Relaxed structures: Fm-3m GeTe(100) on Fm-3m CaO(100)

5 cells of GeTe(100) on 8 of CaO(100), with [031] along [001]; the film is strained by +2.0% and +2.0% in the plane and +0.0% along its normal. The learned potential PET-MAD placed the film on the substrate, for up to three pairs of terminations. DFT then relaxed up to 6 Å on each side of the interface, with the rest of the substrate held and the rest of the film rigid, and the same atoms of each slab alone.

The interface (64 Ca, 40 Ge, 64 O and 40 Te atoms), relaxed in r2SCAN+rVV10:
208
Lattice="6.7783 6.7783 0 -6.7783 6.7783 0 0 0 56" pbc="T T F"
O -0.001 3.386 7.63
Ca -1.694 5.081 7.599
Ca 1.696 5.081 7.599
O -3.39 6.775 7.63
O -0.001 6.775 7.63
O 3.389 6.775 7.63
Ca -5.083 8.47 7.599
Ca -1.694 8.47 7.599
Ca 1.696 8.47 7.599
Ca 5.085 8.47 7.599
O -3.39 10.165 7.63
O -0.001 10.165 7.63
O 3.389 10.165 7.63
Ca -1.694 11.859 7.599
Ca 1.696 11.859 7.599
O -0.001 13.554 7.63
O -1.695 1.694 9.975
O 1.694 1.694 9.975
Ca -3.388 3.388 9.965
Ca 0.001 3.388 9.965
O -5.085 5.084 9.975
O -1.695 5.084 9.975
O 1.694 5.084 9.975
O 5.083 5.084 9.975
Ca -6.778 6.777 9.965
Ca -3.389 6.777 9.965
Ca 0.001 6.777 9.965
Ca 3.39 6.777 9.965
O -1.695 8.473 9.975
O 1.694 8.473 9.975
Ca -3.388 10.166 9.965
Ca 0.001 10.166 9.965
O 0 0 12.356
Ca -1.695 1.695 12.356
Ca 1.695 1.695 12.356
O -3.389 3.389 12.356
O 0 3.389 12.356
O 3.389 3.389 12.356
Ca -5.084 5.084 12.356
Ca -1.695 5.084 12.356
Ca 1.695 5.084 12.356
Ca 5.084 5.084 12.356
O -3.389 6.778 12.356
O 0 6.778 12.356
O 3.389 6.778 12.356
Ca -1.695 8.473 12.356
Ca 1.695 8.473 12.356
O 0 10.168 12.356
Ca 0 0 14.753
O -1.695 1.695 14.753
O 1.695 1.695 14.753
Ca -3.389 3.389 14.753
Ca 0 3.389 14.753
Ca 3.389 3.389 14.753
O -5.084 5.084 14.753
O -1.695 5.084 14.753
O 1.695 5.084 14.753
O 5.084 5.084 14.753
Ca -3.389 6.778 14.753
Ca 0 6.778 14.753
Ca 3.389 6.778 14.753
O -1.695 8.473 14.753
O 1.695 8.473 14.753
Ca 0 10.168 14.753
O 0 0 17.149
Ca -1.695 1.695 17.149
Ca 1.695 1.695 17.149
O -3.389 3.389 17.149
O 0 3.389 17.149
O 3.389 3.389 17.149
Ca -5.084 5.084 17.149
Ca -1.695 5.084 17.149
Ca 1.695 5.084 17.149
Ca 5.084 5.084 17.149
O -3.389 6.778 17.149
O 0 6.778 17.149
O 3.389 6.778 17.149
Ca -1.695 8.473 17.149
Ca 1.695 8.473 17.149
O 0 10.168 17.149
Ca 0 0 19.546
O -1.695 1.695 19.546
O 1.695 1.695 19.546
Ca -3.389 3.389 19.546
Ca 0 3.389 19.546
Ca 3.389 3.389 19.546
O -5.084 5.084 19.546
O -1.695 5.084 19.546
O 1.695 5.084 19.546
O 5.084 5.084 19.546
Ca -3.389 6.778 19.546
Ca 0 6.778 19.546
Ca 3.389 6.778 19.546
O -1.695 8.473 19.546
O 1.695 8.473 19.546
Ca 0 10.168 19.546
Ca -1.696 1.694 21.913
Ca 1.692 1.703 21.94
O 0.003 3.402 21.933
Ca -5.082 5.084 21.922
Ca -1.698 5.08 21.943
Ca 1.698 5.085 21.923
O -6.764 6.778 21.931
O 3.386 6.768 21.934
Ca -1.692 8.478 21.876
Ca 1.701 8.47 21.949
O 3.38 10.173 21.936
Ca -1.688 11.868 21.945
O -3.36 6.813 21.967
O -0.031 6.806 21.973
O -3.356 10.144 21.974
O -0.021 10.138 21.977
O 1.701 1.725 24.232
O -5.075 5.09 24.218
O -1.715 5.097 24.243
O 1.697 5.082 24.221
O 1.687 8.446 24.245
O 5.08 8.475 24.186
O -1.657 11.862 24.235
Ca 0.001 0.039 24.319
Ca -0.03 3.381 24.321
Ca -3.462 6.706 24.339
Ca 3.426 6.783 24.333
Ca 3.403 10.139 24.332
Ca 3.305 3.467 24.362
Ca 0.085 6.698 24.351
Ca 0.09 10.263 24.367
O -1.705 8.497 24.893
Ge -1.611 8.515 26.746
Te -1.312 1.731 27.482
Te 4.078 4.454 27.454
Te 0.002 5.779 27.534
Te -4.089 7.137 27.487
Te 1.369 9.875 27.512
Ge 1.148 3.164 27.642
Ge -2.951 4.593 27.638
Ge 2.406 7.259 27.608
Ge -0.255 12.619 27.625
Ge -1.546 1.789 30.303
Ge 3.911 4.435 30.273
Te 1.391 3.079 30.395
Te -2.688 4.456 30.401
Ge -0.23 5.947 30.403
Te 2.736 7.153 30.358
Ge -4.175 7.26 30.364
Ge 1.11 9.914 30.361
Te 0.022 12.578 30.383
Te -1.359 8.522 30.499
Te -1.358 1.76 33.462
Ge 1.353 3.116 33.462
Ge -2.714 4.471 33.462
Te 4.064 4.471 33.462
Te -0.003 5.827 33.462
Te -4.07 7.183 33.462
Ge 2.709 7.183 33.462
Ge -1.358 8.538 33.462
Te 1.353 9.894 33.462
Ge -0.003 12.605 33.462
Ge -1.358 1.76 36.435
Te 1.353 3.116 36.435
Te -2.714 4.471 36.435
Ge 4.064 4.471 36.435
Ge -0.003 5.827 36.435
Ge -4.07 7.183 36.435
Te 2.709 7.183 36.435
Te -1.358 8.538 36.435
Ge 1.353 9.894 36.435
Te -0.003 12.605 36.435
Te -1.358 1.76 39.409
Ge 1.353 3.116 39.409
Ge -2.714 4.471 39.409
Te 4.064 4.471 39.409
Te -0.003 5.827 39.409
Te -4.07 7.183 39.409
Ge 2.709 7.183 39.409
Ge -1.358 8.538 39.409
Te 1.353 9.894 39.409
Ge -0.003 12.605 39.409
Ge -1.358 1.76 42.382
Te 1.353 3.116 42.382
Te -2.714 4.471 42.382
Ge 4.064 4.471 42.382
Ge -0.003 5.827 42.382
Ge -4.07 7.183 42.382
Te 2.709 7.183 42.382
Te -1.358 8.538 42.382
Ge 1.353 9.894 42.382
Te -0.003 12.605 42.382
Te -1.403 1.617 45.49
Te 4.019 4.328 45.49
Te -0.048 5.684 45.49
Te -4.115 7.039 45.49
Te 1.308 9.751 45.49
Ge 1.386 3.214 45.6
Ge -2.681 4.569 45.6
Ge 2.742 7.281 45.6
Ge -1.325 8.636 45.6
Ge 0.031 12.703 45.6
Ge -1.317 1.911 48.251
Ge 4.106 4.622 48.251
Ge 0.038 5.978 48.251
Ge -4.029 7.334 48.251
Ge 1.394 10.045 48.251
Te 1.297 2.96 48.414
Te -2.77 4.316 48.414
Te 2.653 7.027 48.414
Te -1.414 8.383 48.414
Te -0.058 12.45 48.414

The strained slab of Fm-3m GeTe(100) alone (40 Ge and 40 Te atoms), relaxed in r2SCAN+rVV10:
80
Lattice="6.7783 6.7783 0 -6.7783 6.7783 0 0 0 34.56" pbc="T T F"
Te -1.339 1.753 6.795
Te 4.084 4.464 6.795
Te 0.017 5.82 6.795
Te -4.05 7.175 6.795
Te 1.373 9.887 6.795
Ge 1.084 3.218 6.985
Ge -2.982 4.574 6.985
Ge 2.44 7.285 6.985
Ge -1.627 8.64 6.985
Ge -0.271 12.707 6.985
Ge -1.569 1.835 9.623
Ge 3.853 4.547 9.623
Ge -0.214 5.902 9.623
Ge -4.281 7.258 9.623
Ge 1.142 9.97 9.623
Te 1.362 3.122 9.748
Te -2.705 4.477 9.748
Te 2.718 7.189 9.748
Te -1.349 8.544 9.748
Te 0.006 12.611 9.748
Te -1.454 1.802 12.82
Ge 1.257 3.158 12.82
Ge -2.81 4.513 12.82
Te 3.968 4.513 12.82
Te -0.098 5.869 12.82
Te -4.166 7.225 12.82
Ge 2.613 7.225 12.82
Ge -1.454 8.58 12.82
Te 1.257 9.936 12.82
Ge -0.098 12.647 12.82
Ge -1.454 1.802 15.793
Te 1.257 3.158 15.793
Te -2.81 4.513 15.793
Ge 3.968 4.513 15.793
Ge -0.098 5.869 15.793
Ge -4.166 7.225 15.793
Te 2.613 7.225 15.793
Te -1.454 8.58 15.793
Ge 1.257 9.936 15.793
Te -0.098 12.647 15.793
Te -1.454 1.802 18.766
Ge 1.257 3.158 18.766
Ge -2.81 4.513 18.766
Te 3.968 4.513 18.766
Te -0.098 5.869 18.766
Te -4.166 7.225 18.766
Ge 2.613 7.225 18.766
Ge -1.454 8.58 18.766
Te 1.257 9.936 18.766
Ge -0.098 12.647 18.766
Ge -1.454 1.802 21.74
Te 1.257 3.158 21.74
Te -2.81 4.513 21.74
Ge 3.968 4.513 21.74
Ge -0.098 5.869 21.74
Ge -4.166 7.225 21.74
Te 2.613 7.225 21.74
Te -1.454 8.58 21.74
Ge 1.257 9.936 21.74
Te -0.098 12.647 21.74
Te -1.499 1.659 24.848
Te 3.924 4.37 24.848
Te -0.143 5.726 24.848
Te -4.21 7.081 24.848
Te 1.212 9.793 24.848
Ge 1.29 3.256 24.958
Ge -2.776 4.611 24.958
Ge 2.646 7.323 24.958
Ge -1.421 8.678 24.958
Ge -0.065 12.745 24.958
Ge -1.413 1.953 27.609
Ge 4.01 4.664 27.609
Ge -0.057 6.02 27.609
Ge -4.124 7.376 27.609
Ge 1.298 10.087 27.609
Te 1.202 3.002 27.772
Te -2.865 4.358 27.772
Te 2.557 7.069 27.772
Te -1.51 8.425 27.772
Te -0.154 12.492 27.772
